Relaxed surfaces of BaPt2Al (Pmmn)

Miller indices refer to the conventional cell with roughly a = 4.4 Å, b = 7.0 Å, c = 6.4 Å. A slab's termination, or an adsorbate's site, needn't be the most stable one. Unless it was free, the lattice is the bulk crystal's, which may come from another functional.

A (001) slab (4 Al, 4 Ba and 8 Pt atoms), relaxed in RPBE:
16
Lattice="4.3929 0 0 0 7.126 0 0 0 26.8158" pbc="T T F"
Ba 1.098 5.344 8.087
Pt 3.295 0.394 9.404
Pt 3.295 3.169 9.404
Al 1.098 1.781 9.543
Al 3.295 5.344 10.881
Pt 1.098 3.961 11.038
Pt 1.098 6.728 11.038
Ba 3.295 1.781 12.521
Ba 1.098 5.344 14.294
Pt 3.295 0.398 15.778
Pt 3.295 3.165 15.778
Al 1.098 1.781 15.935
Al 3.295 5.344 17.273
Pt 1.098 3.957 17.411
Pt 1.098 6.732 17.411
Ba 3.295 1.781 18.729

A (001) slab with H added as an adsorbate (8 Al, 8 Ba, 1 H and 16 Pt atoms), relaxed in RPBE with the first 18 atoms held:
33
Lattice="4.3929 7.126 0 -4.3929 7.126 0 0 0 26.8158" pbc="T T F"
Ba -3.295 5.344 6.837
Ba 1.098 5.344 6.837
Pt -1.098 3.169 8.154
Pt -1.098 7.52 8.154
Pt 3.295 7.52 8.154
Pt -1.098 10.295 8.154
Al 1.098 1.781 8.293
Al 1.098 8.907 8.293
Al -1.098 5.344 9.631
Al 3.295 5.344 9.631
Pt 1.098 3.961 9.788
Pt -3.295 6.728 9.788
Pt 1.098 6.728 9.788
Pt 1.098 11.087 9.788
Ba -1.098 1.781 11.271
Ba -1.098 8.907 11.271
Ba -3.295 5.344 13.044
Ba 1.098 5.344 13.044
Pt -1.096 3.176 14.534
Pt -1.101 10.302 14.534
Pt -1.041 7.535 14.574
Pt 3.238 7.535 14.574
Al 1.098 1.798 14.713
Al 1.098 8.938 14.73
Al -1.101 5.369 15.99
Al 3.297 5.37 15.99
Pt 1.098 4.005 16.137
Pt -3.295 6.756 16.146
Pt 1.098 11.113 16.177
Pt 1.097 6.816 16.387
Ba -1.084 1.846 17.533
Ba -1.115 8.975 17.533
H 1.103 6.882 18.02

A (001) slab with H added as an adsorbate (8 Al, 8 Ba, 1 H and 16 Pt atoms), relaxed in RPBE with the first 18 atoms held:
33
Lattice="4.3929 7.126 0 -4.3929 7.126 0 0 0 26.8158" pbc="T T F"
Ba -3.295 5.344 6.837
Ba 1.098 5.344 6.837
Pt -1.098 3.169 8.154
Pt -1.098 7.52 8.154
Pt 3.295 7.52 8.154
Pt -1.098 10.295 8.154
Al 1.098 1.781 8.293
Al 1.098 8.907 8.293
Al -1.098 5.344 9.631
Al 3.295 5.344 9.631
Pt 1.098 3.961 9.788
Pt -3.295 6.728 9.788
Pt 1.098 6.728 9.788
Pt 1.098 11.087 9.788
Ba -1.098 1.781 11.271
Ba -1.098 8.907 11.271
Ba -3.295 5.344 13.044
Ba 1.098 5.344 13.044
Pt -1.072 3.157 14.552
Pt -1.072 7.532 14.552
Pt 3.268 7.532 14.552
Pt -1.124 10.283 14.552
Al -3.295 8.892 14.731
Al 1.098 8.923 14.731
Al -1.134 5.344 15.94
Al -1.063 12.47 15.94
Pt -3.295 6.73 16.175
Pt 1.098 11.084 16.175
Pt 1.098 3.967 16.255
Pt 1.098 6.722 16.255
H 1.098 5.344 17.422
Ba -1.098 1.781 17.508
Ba -1.098 8.907 17.508

A (001) slab with CO added as an adsorbate (8 Al, 8 Ba, 1 C, 1 O and 16 Pt atoms), relaxed in RPBE with the first 18 atoms held:
34
Lattice="4.3929 7.126 0 -4.3929 7.126 0 0 0 26.8158" pbc="T T F"
Ba -3.295 5.344 6.837
Ba 1.098 5.344 6.837
Pt -1.098 3.169 8.154
Pt -1.098 7.52 8.154
Pt 3.295 7.52 8.154
Pt -1.098 10.295 8.154
Al 1.098 1.781 8.293
Al 1.098 8.907 8.293
Al -1.098 5.344 9.631
Al 3.295 5.344 9.631
Pt 1.098 3.961 9.788
Pt -3.295 6.728 9.788
Pt 1.098 6.728 9.788
Pt 1.098 11.087 9.788
Ba -1.098 1.781 11.271
Ba -1.098 8.907 11.271
Ba -3.295 5.344 13.044
Ba 1.098 5.344 13.044
Pt -1.051 3.162 14.585
Pt -1.051 7.528 14.586
Pt 3.247 7.528 14.586
Pt -1.146 10.288 14.585
Al -3.295 8.898 14.732
Al 1.098 8.918 14.732
Al -1.158 5.345 15.917
Al -1.038 12.471 15.917
Pt -3.295 6.737 16.153
Pt 1.098 11.078 16.154
Pt 1.098 3.96 16.319
Pt 1.098 6.731 16.323
Ba -1.096 1.782 17.557
Ba -1.1 8.908 17.557
C 1.098 5.345 17.837
O 1.098 5.342 19.045

A (001) slab (8 Al, 8 Ba and 16 Pt atoms), relaxed in RPBE with the first 18 atoms held:
32
Lattice="4.3929 7.126 0 -4.3929 7.126 0 0 0 26.8158" pbc="T T F"
Ba -3.295 5.344 6.837
Ba 1.098 5.344 6.837
Pt -1.098 3.169 8.154
Pt -1.098 7.52 8.154
Pt 3.295 7.52 8.154
Pt -1.098 10.295 8.154
Al 1.098 1.781 8.293
Al 1.098 8.907 8.293
Al -1.098 5.344 9.631
Al 3.295 5.344 9.631
Pt 1.098 3.961 9.788
Pt -3.295 6.728 9.788
Pt 1.098 6.728 9.788
Pt 1.098 11.087 9.788
Ba -1.098 1.781 11.271
Ba -1.098 8.907 11.271
Ba -3.295 5.344 13.044
Ba 1.098 5.344 13.044
Pt -1.098 3.159 14.514
Pt -1.099 7.521 14.519
Pt 3.295 7.521 14.519
Pt -1.099 10.285 14.513
Al -3.295 8.902 14.699
Al 1.098 8.904 14.698
Al -1.098 5.333 16.003
Al -1.098 12.459 16.003
Pt 1.098 3.945 16.169
Pt -3.295 6.718 16.161
Pt 1.098 6.72 16.161
Pt 1.098 11.068 16.168
Ba -1.098 8.898 17.477
Ba 3.294 8.897 17.477
